Relaxed structures: Sb2Te3 on GaSe

In the stack, the two sheets are strained by up to about 3% to share a cell.

The stack (Ga8Sb6Se8Te9), relaxed in r2SCAN+rVV10:
31
Lattice="7.4429 0 0 -3.7215 6.4458 0 0 0 29.6919" pbc="T T F"
Se 0.001 2.149 6.987
Se 3.722 2.148 6.984
Se -1.861 5.37 6.985
Se 1.859 5.373 6.986
Ga 3.719 0.001 8.161
Ga 1.863 3.224 8.16
Ga 5.582 3.222 8.161
Ga -3.721 6.444 8.16
Ga 3.717 0.003 10.595
Ga 1.868 3.225 10.592
Ga 5.579 3.221 10.594
Ga 3.722 6.442 10.591
Se 0.011 2.147 11.757
Se 3.723 2.15 11.784
Se -1.865 5.365 11.774
Se 1.853 5.378 11.768
Te 2.798 0.179 15.324
Te -0.949 2.321 15.337
Te 2.802 4.455 15.328
Sb 0.311 0.168 17.025
Sb 4.032 2.319 17.016
Sb 0.308 4.469 17.023
Te 5.274 0.167 19.004
Te 1.546 2.318 19.005
Te -2.169 4.471 19.002
Sb 2.79 0.171 20.989
Sb -0.929 2.318 20.988
Sb 2.789 4.468 20.988
Te 0.31 0.17 22.675
Te 4.031 2.319 22.677
Te 0.311 4.467 22.677
